Relaxed structures from a DFT study of interstitial O near the interface of amorphous Al2O3 on amorphous InGa3Zn2O8

They can include metastable forms and reference structures, such as a clean host or a free molecule. Learned potentials proposed many of the starting structures, and made any amorphous part.

A periodic cell (Al104Ga60In20O317Zn40, charge -1, net moment 1 μB), relaxed in HSE06:
541
Lattice="11 11 0 -11 11 0 0 0 25.3497" pbc="T T T"
Ga -2.597 3.996 0.218
O 7.877 9.334 0.213
O -3.136 9.385 0.211
O 0.308 9.973 0.247
In 2.518 14.873 0.223
O -1.257 15.88 0.19
Ga -2.767 14.817 0.317
O 0.304 20.92 0.3
In 2.59 3.957 0.404
Zn -3.519 11.331 0.598
Zn 7.457 11.251 0.649
O -5.367 7.174 0.69
O 5.608 7.247 0.675
Zn -7.379 11.741 0.657
Zn 3.615 11.736 0.659
Ga -1.395 9.149 0.896
Ga 5.547 16.214 0.931
Ga 3.5 7.359 0.955
Ga -5.303 16.32 1.008
Ga 3.468 18.293 0.96
Ga -1.409 20.074 0.952
O -2.023 5.545 1.134
O 3.775 5.498 1.078
O 1.546 7.749 1.14
O 3.7 16.427 1.102
In 0.006 6.237 1.218
O -5.15 14.229 1.19
O 5.835 14.178 1.17
In 0.109 17.189 1.18
O 1.561 18.771 1.203
Zn -0.21 14.057 1.501
O -2 2.909 1.588
Zn -0.046 2.909 1.643
O 3.009 13.372 1.627
O -3.287 16.407 1.572
O 0.342 1.015 1.744
O 3.286 10.184 1.731
O 0.326 12.144 1.672
O -8.027 13.347 1.666
Zn 1.448 9.731 1.848
O -7.676 10.193 1.754
O -2.148 13.81 1.763
Zn -9.509 9.733 1.886
O -2.005 10.579 2.118
O 8.985 10.488 2.174
O -4.684 11.403 2.173
O 6.281 11.367 2.194
O 0.742 4.523 2.341
O -1.108 7.85 2.298
O -1.143 18.674 2.335
O 0.589 15.554 2.43
Ga -4.921 13.138 2.615
Ga 6.052 13.117 2.607
O -7.043 7.831 2.723
O -5.001 5.508 2.769
Zn -2.658 6.457 2.76
O 3.903 7.881 2.752
O -5.173 16.59 2.919
Ga -0.702 11.498 3.04
O -3.744 8.023 3.079
Ga 10.29 11.388 3.123
Zn -2.675 17.543 3.087
O 7.197 8.067 3.227
Zn -2.331 3.708 3.263
Ga -5.368 7.29 3.282
Ga 5.553 7.365 3.406
In -3.691 10.035 3.426
Ga -8.183 13.04 3.448
Ga 2.801 13.079 3.397
Zn -2.392 14.721 3.38
Ga -7.124 9.93 3.461
O 0.365 9.913 3.537
Ga 3.81 9.94 3.456
In 7.251 10.071 3.519
O 0.378 20.834 3.576
O 4.652 13.558 3.839
O 0.928 6.776 3.876
Ga -0.288 8.155 3.932
O 7.295 13.454 3.926
O -6.354 13.555 3.851
Zn 4.762 15.592 3.881
Zn -6.325 15.564 3.957
O 0.998 17.778 3.959
Ga -0.263 19.086 3.955
Ga 1.231 4.862 4.083
O -8.153 11.385 4.141
O 2.827 11.426 4.112
O -3.793 13.458 4.056
Ga 1.249 15.863 4.103
O -0.991 1.82 4.293
O -2.315 5.265 4.301
Zn 2.77 7.195 4.298
O -1.008 12.81 4.333
Zn 2.858 18.167 4.284
O -5.553 9.809 4.381
O 5.362 9.81 4.416
O -2.312 16.245 4.458
O 1.757 2.991 4.565
O 1.766 14.001 4.561
O 3.048 5.262 4.716
O 3.117 16.235 4.681
O -8.003 8.952 5.003
O 2.885 8.989 5.017
O -2.449 10.661 4.989
O 8.596 10.692 4.989
O -5.839 7.239 5.123
Zn -9.397 10.33 5.113
Zn 1.533 10.431 5.084
O 5.026 7.287 5.203
Ga 8.304 12.539 5.217
Ga -2.691 12.5 5.26
O -0.967 8.051 5.607
Ga -5.481 13.47 5.55
Ga 5.454 13.472 5.553
O 5.894 15.271 5.608
O -1.006 19.027 5.609
O -5.129 15.291 5.671
O 0.497 4.712 5.819
Zn -0.302 2.916 5.855
Ga -6.339 8.874 5.947
Zn -0.3 13.923 5.865
O 0.523 15.711 5.85
Ga 4.513 8.908 5.996
O 6.624 12.181 6.107
In -3.21 4.991 6.2
O -4.338 12.201 6.228
Zn 4.771 5.888 6.428
In -3.238 15.961 6.351
Zn 4.788 16.883 6.394
O -2.252 2.871 6.502
In 2.433 3.875 6.511
O -2.227 13.855 6.538
In 2.436 14.872 6.516
Zn -0.274 6.362 6.564
Zn -0.279 17.35 6.587
In -1.922 9.557 6.703
In 9.104 9.574 6.717
O 0.547 10.331 6.688
O -6.948 13.46 6.722
O 4.036 13.451 6.742
O 0.588 21.291 6.701
O -6.447 10.449 6.989
O 4.512 10.473 7.028
O -3.938 9.156 7.236
O 7.087 9.203 7.27
O 0.953 2.487 7.446
Ga -4.684 10.817 7.434
Ga 6.293 10.839 7.364
O -1.833 5.751 7.459
O 1.311 7.09 7.458
O 0.96 13.477 7.459
O -1.817 16.766 7.531
O 1.307 18.069 7.492
O -4.709 6.013 7.644
O 3.624 16.097 7.734
O -4.732 17.068 7.67
O 3.602 5.104 7.759
O -6.783 8.045 7.76
O 4.17 8.085 7.826
Ga 0.836 8.781 7.751
Zn -9.509 11.614 7.759
Zn 1.496 11.599 7.783
Ga 0.855 19.76 7.8
O -2.195 11.23 8.123
O 8.882 11.276 8.098
Ga -6.567 12.93 8.431
Ga 4.438 12.924 8.45
O -0.904 8.832 8.454
In -2.982 13.202 8.496
In 8.043 13.221 8.489
O -0.891 19.85 8.48
Ga -7.138 9.774 8.642
Zn 2.836 6.721 8.706
Ga 3.838 9.808 8.715
O 6.123 12.171 8.699
Zn 2.863 17.703 8.7
In -4.839 7.814 8.779
In 6.149 7.855 8.807
O -4.902 12.164 8.756
O -8.953 9.513 8.928
O 1.994 9.576 8.892
O -7.862 11.741 8.863
O 3.143 11.755 8.915
O -3.895 15.013 8.948
Ga 5.428 15.835 8.928
Ga -5.592 15.851 8.934
O -3.889 3.994 9.047
Ga 0.368 2.743 9.22
Zn -2.231 5.132 9.223
Ga 0.354 13.748 9.217
Zn -2.207 16.114 9.28
O -1.35 3.226 9.538
O -5.529 9.696 9.624
O -1.368 14.221 9.552
O 0.265 0.88 9.707
O 5.454 9.712 9.674
O 0.226 11.888 9.715
O -6.521 14.303 9.65
O 4.476 14.304 9.652
Ga -1.43 10.951 9.818
Ga 9.6 10.955 9.806
O 1.598 3.95 9.866
Ga -1.51 7.906 9.908
O 1.587 14.953 9.867
Ga -1.518 18.916 9.926
O -6.147 6.296 9.965
O 4.86 6.302 9.989
O -3.23 7.313 9.971
O -3.239 18.341 9.994
O -0.953 6.232 10.372
Zn -9.05 11.049 10.359
Zn 1.895 11.06 10.377
O -0.963 17.249 10.425
O 2.074 6.913 10.631
Zn -4.729 11.242 10.586
Zn 6.301 11.255 10.571
O -2.794 12.024 10.597
O 8.219 12.024 10.575
O 2.098 17.905 10.643
Ga 3.079 3.343 10.838
Ga 3.072 14.342 10.834
O -1.214 9.47 10.986
O -1.212 20.483 10.997
In 0.709 5.394 11.203
In 0.72 16.401 11.216
O 2.963 9.793 11.323
O -8.013 9.794 11.352
O -8.55 12.739 11.522
O 2.444 12.74 11.525
In -1.841 2.601 11.689
Zn -3.159 6.305 11.738
In -1.829 13.595 11.703
Ga 4.455 6.352 11.788
Zn -3.145 17.317 11.755
Ga 4.439 17.355 11.769
Ga 2.199 8.268 11.902
Ga 2.204 19.273 11.907
O 3.572 15.651 12.047
O -0.026 3.55 12.073
O -2.819 4.443 12.143
O 3.576 4.653 12.053
O -5.678 12.007 12.101
O 5.329 12.012 12.083
O -0.024 14.559 12.085
O -2.824 15.441 12.139
O -4.921 6.904 12.413
O 6.089 6.893 12.443
Zn 3.69 11.128 12.526
Zn -7.316 11.13 12.56
O -0.698 1.055 12.819
Ga 1.082 1.513 12.805
Ga -1.14 9.09 12.842
O -0.684 12.056 12.824
Ga 1.093 12.516 12.821
Ga -1.136 20.1 12.851
O 3.504 7.464 12.986
O -2.494 7.833 12.965
O 0.633 8.317 12.995
O 3.502 18.457 12.988
O -2.492 18.843 12.98
O 0.634 19.32 12.998
O 0.67 5.641 13.302
O 0.685 16.644 13.311
Ga -4.789 12.838 13.435
Ga 6.201 12.839 13.433
Ga -4.249 8.229 13.547
O -9.023 11.038 13.529
O 2 11.04 13.533
Ga 6.753 8.229 13.566
O -2.947 13.092 13.629
O 8.043 13.091 13.622
O -4.989 14.645 13.708
O 6.004 14.647 13.706
Al -3.167 4.079 13.834
Al 0.154 4.055 13.839
O -4.412 10.022 13.802
O 6.57 10.02 13.806
Zn -6.862 15.118 13.782
Al -3.162 15.082 13.837
Zn 4.129 15.123 13.781
Al 0.164 15.061 13.854
O 1.376 2.786 14.036
O 1.392 13.793 14.042
Al 0.729 7.058 14.281
Al 0.729 18.063 14.287
O -1.274 10.016 14.425
O 9.726 10.014 14.444
O -1.459 4.016 14.592
Ga -1.535 11.937 14.584
Ga 9.454 11.933 14.58
O -1.455 15.029 14.597
O -3.484 5.598 14.794
Al -7.233 7.496 14.834
Al 3.768 7.496 14.838
O -3.487 16.592 14.809
O 4.226 5.696 15.024
O 4.225 16.699 15.02
O -5.199 7.6 15.1
O 5.798 7.597 15.118
O -7.579 9.299 15.097
O 3.416 9.294 15.116
O -5.452 12.342 15.14
O 5.536 12.344 15.139
Al -8.954 10.456 15.166
Al 2.058 10.471 15.176
O 2.118 6.804 15.276
O -0.642 7.281 15.328
Al -4.488 10.825 15.339
Al 6.494 10.823 15.342
O 2.118 17.813 15.283
O -0.649 18.272 15.327
O 3.33 3.421 15.513
O 3.332 14.431 15.525
Al -5.1 5.78 15.63
Al -5.103 16.777 15.643
Al -2.202 6.486 15.728
Al -2.203 17.48 15.739
Al 1.505 2.507 15.812
Al 1.517 13.518 15.823
O -0.43 1.905 15.869
O 0.856 4.291 15.867
Al 2.56 5.122 15.854
Al -1.014 8.998 15.924
O -2.893 11.36 15.922
O 8.088 11.365 15.915
O -0.418 12.913 15.863
O 0.856 15.297 15.865
Al 2.56 16.133 15.861
Al -1.014 19.98 15.94
O 0.704 9.669 16.046
O -8.682 11.951 16.044
O 0.714 20.628 16.04
O -2.688 8.212 16.089
O 2.34 11.965 16.057
O -2.692 19.204 16.107
Al -6.169 13.685 16.176
Al 4.835 13.694 16.179
Al -1.138 3.559 16.375
Al -1.127 14.564 16.381
O -5.214 9.782 16.532
O 5.783 9.778 16.542
O -5.139 15.112 16.501
O 5.869 15.121 16.49
Al -4.355 8.199 16.739
Al 6.642 8.196 16.764
Al -6.879 9.342 16.752
Al 4.117 9.34 16.769
O -1.941 5.177 16.922
O -2.823 13.865 16.944
O -1.94 16.178 16.94
O -2.831 2.863 16.957
O -6.895 7.627 16.996
O 4.102 7.624 17.015
O -4.238 6.362 17.173
O -4.242 17.352 17.189
Al -3.604 4.416 17.358
Al -3.604 15.408 17.363
Al -2.94 12.209 17.485
Al 8.05 12.2 17.482
O 2.652 5.289 17.598
O -8.061 10.185 17.615
O 2.942 10.2 17.63
O 2.662 16.301 17.603
O -6.625 12.917 17.652
O 4.412 12.94 17.673
O 1.628 2.569 17.76
Al 1.193 9.639 17.785
O 1.644 13.585 17.775
Al 1.201 20.602 17.777
Al -8.252 12.011 17.905
Al 2.78 12.032 17.921
Al 2.921 6.962 18.134
O -0.712 9.142 18.135
O -0.708 20.102 18.119
O -0.578 3.481 18.189
O 1.48 7.964 18.216
O -0.58 14.48 18.2
Al 2.954 17.968 18.151
Al 1.272 4.336 18.331
O -4.37 11.609 18.324
O 6.64 11.585 18.343
O 1.498 18.949 18.268
Al 1.304 15.345 18.362
Al 0.022 1.809 18.522
O -4.047 8.518 18.461
O 6.936 8.502 18.492
O -1.524 11.843 18.48
O 9.47 11.825 18.465
O 0.221 5.743 18.582
O -10.019 11.209 18.565
O 1.003 11.243 18.594
Al 0.035 12.829 18.558
O 0.224 16.733 18.587
Al -1.431 5.066 18.948
Al -3.643 6.825 18.932
Al -0.157 7.451 18.948
Al -1.421 16.062 18.954
Al -3.656 17.802 18.953
Al -0.146 18.425 19.002
O -3.37 4.768 19.077
O -1.901 6.866 19.068
O -3.387 15.735 19.09
O -1.911 17.846 19.107
Al -5.804 12.521 19.193
Al 5.254 12.52 19.212
Al 9.591 10.265 19.332
Al -4.541 10.025 19.378
Al 6.482 10.012 19.446
Al -1.445 10.285 19.357
O -6.213 9.311 19.567
O 4.787 9.346 19.596
O -7.566 11.91 19.655
O 3.513 11.918 19.663
O 3.536 6.789 19.757
O 3.605 17.775 19.754
O 1.958 4.254 20.061
O -4.923 6.411 20.079
O 6.024 6.387 20.065
O -5.002 13.839 20.139
O 6.105 13.878 20.12
O 2.008 15.264 20.07
O 0.565 1.899 20.233
O -2.949 10.124 20.207
O 8.105 10.103 20.21
O 0.591 12.944 20.272
Al -9.886 11.157 20.461
Al 1.091 11.183 20.483
Al -4.819 15.632 20.491
Al 6.272 15.676 20.515
Al -5.981 7.82 20.592
Al 4.992 7.812 20.576
O -8.803 9.727 20.581
O 2.182 9.749 20.574
O -5.299 11.373 20.56
O 5.829 11.432 20.63
O -1.112 4.717 20.674
O 0.282 7.514 20.664
Al -7.109 10.437 20.66
Al 3.865 10.442 20.662
O -1.095 15.704 20.696
O 0.282 18.455 20.72
Al 3.017 5.497 20.812
O -0.463 10.374 20.781
Al 3.089 16.491 20.817
O -0.433 21.317 20.762
Al 1.379 3.039 21.233
Al 1.427 14.078 21.291
O 4.434 4.588 21.373
O 6.387 8.621 21.44
O 4.512 15.57 21.363
Al 0.134 5.855 21.527
Al 1.814 8.17 21.52
O -4.619 8.585 21.502
Al -4.395 12.627 21.508
Al 6.723 12.782 21.456
Al 1.843 19.149 21.533
Al 0.239 16.774 21.619
O -2.707 13.173 21.727
O 3.698 8.218 21.84
O 1.892 6.269 21.919
O -7.269 8.257 21.851
Al 7.755 9.548 21.859
Al -3.32 9.621 21.879
Al -2.16 14.931 21.86
O -3.718 15.823 21.938
O 2.001 17.312 21.909
O -3.7 4.865 22.027
O 8.388 13.336 21.975
Al -2.013 4.212 22.146
O -8.246 13.446 22.225
O 2.838 13.431 22.207
O -9.895 11.405 22.257
O 1.129 11.417 22.269
O 0.496 3.991 22.391
O 0.686 15.114 22.443
O -7.008 10.943 22.488
O 4.015 10.917 22.471
Al -0.286 10.231 22.598
Al 4.286 14.347 22.617
Al -6.789 14.358 22.624
Al -0.255 21.165 22.578
O -1.821 9.12 22.72
O -3.948 11.105 22.749
O -1.778 20.007 22.701
O -1.115 6.083 22.756
O 7.247 11.076 22.814
O -5.3 13.439 22.814
O 5.759 13.386 22.819
O 0.909 8.86 23.018
Al -8.436 11.831 23.031
Al 2.601 11.842 23.019
O -0.85 17.013 22.995
O 0.933 19.836 23.05
O 5.168 6.443 23.337
Al -4.32 5.783 23.422
O -5.89 6.407 23.381
Al 4.322 7.928 23.437
Al -2.204 12.74 23.438
Al -4.299 16.719 23.369
Al -1.656 7.526 23.528
Al -6.694 7.918 23.455
Al -5.556 10.813 23.529
Al 5.501 10.825 23.469
Al 8.558 12.329 23.452
O -1.638 14.452 23.492
Al -1.593 18.449 23.585
O -1.657 3.817 23.943
O 10.054 11.448 23.857
O -0.919 11.564 23.85
O -3.325 7.136 24.01
O 5.535 9.145 24.039
O -3.285 18.058 24.002
Al 0.111 3.97 24.071
O -5.526 9.143 24.123
Al -0.129 15.372 24.074
O -6.912 14.45 24.38
O 4.192 14.459 24.37
O -8.005 8.037 24.631
O 3.003 8.065 24.602
O -8.829 11.572 24.692
O 2.179 11.684 24.681
Al 5.824 13.57 24.746
Al -5.216 13.659 24.715
O -4.33 15.496 24.687
O -4.268 4.603 24.813
Al 1.154 8.447 24.761
O 7.618 12.873 24.849
O -3.343 12.986 24.827
Al 1.17 19.414 24.792
O 5.231 11.83 24.896
O -5.752 11.889 24.922
O 1.204 16.327 24.927
O 0.995 5.152 25.013
O -0.637 7.762 24.97
Al -4.334 8.198 25.044
Al 6.685 8.17 24.987
O 0.542 13.783 25.007
O 0.548 2.588 25.06
O -0.645 18.759 25.05
Al 0.456 0.757 25.222
Al 0.466 11.915 25.178
